Relaxed crystal structures

Na5Co3Mn2O10 (C2/m), relaxed in r2SCAN:
{"group": "C2/m", "cell": {"a": 5.077, "b": 14.909, "c": 5.534, "beta": 108.04}, "sites": [["Na", "2a", 0, 0, 0], ["Na", "4g", 0, 0.2021, 0], ["Na", "4g", 0, 0.4028, 0], ["Co", "2d", 0, 0.5, 0.5], ["Co", "4h", 0, 0.2988, 0.5], ["Mn", "4h", 0, 0.1001, 0.5], ["O", "4i", 0.2326, 0, 0.6899], ["O", "8j", 0.2203, 0.1898, 0.7047], ["O", "8j", 0.244, 0.4062, 0.6935]]}

Li5Co3Mn2O10 (C2), relaxed in r2SCAN:
{"group": "C2", "cell": {"a": 5.053, "b": 14.244, "c": 5.028, "beta": 109.94}, "sites": [["Co", "2a", 0, 0, 0], ["Co", "2a", 0, 0.2011, 0], ["Co", "2a", 0, 0.3993, 0], ["Mn", "2a", 0, 0.5984, 0], ["Mn", "2a", 0, 0.8011, 0], ["Li", "2b", 0, 0.0989, 0.5], ["Li", "2b", 0, 0.2997, 0.5], ["Li", "2b", 0, 0.4994, 0.5], ["Li", "2b", 0, 0.7023, 0.5], ["Li", "2b", 0, 0.8987, 0.5], ["O", "4c", 0.2553, 0.0942, 0.2187], ["O", "4c", 0.2654, 0.299, 0.2274], ["O", "4c", 0.2537, 0.5067, 0.2229], ["O", "4c", 0.2191, 0.6996, 0.2289], ["O", "4c", 0.2248, 0.8991, 0.2269]]}

Cu3Mn3Ta2O12 (Cm), relaxed in r2SCAN:
{"group": "Im", "cell": {"a": 7.585, "b": 7.456, "c": 7.395, "beta": 89.71}, "sites": [["Mn", "2a", 0.03, 0, 0.025], ["Cu", "2a", 0.4762, 0, -0.0345], ["Cu", "2a", 0.4802, 0, 0.4669], ["Cu", "2a", -0.023, 0, 0.4595], ["Mn", "4b", 0.2338, 0.258, 0.2201], ["Ta", "4b", 0.2231, 0.2491, 0.7121], ["O", "4b", 0.9718, 0.1734, 0.262], ["O", "4b", -0.0152, 0.1776, 0.6516], ["O", "4b", 0.156, 0.299, -0.0318], ["O", "4b", 0.8033, 0.3031, 0.9636], ["O", "2a", 0.282, 0, 0.1468], ["O", "2a", 0.6665, 0, 0.7861], ["O", "2a", 0.6646, 0, 0.1482], ["O", "2a", 0.2823, 0, 0.7898]]}

Ba5CoMn3O11 (R3m), relaxed in r2SCAN:
{"group": "R3m", "cell": {"a": 5.663, "c": 36.463}, "sites": [["Ba", "3a", 0, 0, 0], ["Ba", "3a", 0, 0, 0.3893], ["Ba", "3a", 0, 0, 0.6088], ["Ba", "3a", 0, 0, 0.7894], ["Ba", "3a", 0, 0, 0.2052], ["Mn", "3a", 0, 0, 0.698], ["Mn", "3a", 0, 0, 0.2999], ["Mn", "3a", 0, 0, 0.91], ["Co", "3a", 0, 0, 0.0872], ["O", "3a", 0, 0, 0.1371], ["O", "3a", 0, 0, 0.8601], ["O", "9b", 0.5026, 0.4974, -0.001], ["O", "9b", 0.8244, 0.1756, 0.0631], ["O", "9b", 0.1729, 0.8271, 0.9322]]}

Ba4Mn3NbO12 (R-3m), relaxed in r2SCAN:
{"group": "R-3m", "cell": {"a": 5.723, "c": 28.065}, "sites": [["Ba", "6c", 0, 0, 0.1305], ["Ba", "6c", 0, 0, 0.2843], ["Nb", "3a", 0, 0, 0], ["Mn", "3b", 0, 0, 0.5], ["Mn", "6c", 0, 0, 0.411], ["O", "18h", 0.4816, 0.5184, 0.1239], ["O", "18h", 0.5007, 0.4993, 0.2931]]}

Ba2MnCrO6 (R-3m), relaxed in r2SCAN:
{"group": "R-3m", "cell": {"a": 5.648, "c": 27.488}, "sites": [["Ba", "6c", 0, 0, 0.1262], ["Ba", "6c", 0, 0, 0.2883], ["Cr", "3a", 0, 0, 0], ["Cr", "3b", 0, 0, 0.5], ["Mn", "6c", 0, 0, 0.409], ["O", "18h", 0.4816, 0.5184, 0.1235], ["O", "18h", 0.4995, 0.5005, 0.2923]]}

Ca2MnCrO6 (P21/c), relaxed in r2SCAN:
{"group": "P2_1/n", "cell": {"a": 5.256, "b": 5.319, "c": 7.394, "beta": 90.03}, "sites": [["Ca", "4e", 0.9931, 0.0371, 0.2498], ["Mn", "2b", 0.5, 0, 0], ["Cr", "2c", 0, 0.5, 0], ["O", "4e", 0.0653, 0.4879, 0.2493], ["O", "4e", 0.7129, 0.2874, 0.0335], ["O", "4e", 0.7828, 0.7906, 0.0359]]}

Sr2MnCrO6 (P-1), relaxed in r2SCAN:
{"group": "P-1", "cell": {"a": 5.441, "b": 5.442, "c": 9.523, "alpha": 74.62, "beta": 73.43, "gamma": 60.28}, "sites": [["Sr", "2i", 0.1328, 0.1213, 0.6197], ["Sr", "2i", 0.2779, 0.2953, 0.1398], ["Mn", "2i", 0.4187, 0.3976, 0.7726], ["Cr", "1a", 0, 0, 0], ["Cr", "1h", 0.5, 0.5, 0.5], ["O", "2i", 0.1473, 0.6, 0.6451], ["O", "2i", 0.2333, 0.1728, 0.8793], ["O", "2i", 0.2369, 0.6612, 0.9004], ["O", "2i", 0.2465, 0.8325, 0.1404], ["O", "2i", 0.383, 0.8552, 0.3819], ["O", "2i", 0.3851, 0.397, 0.3645]]}
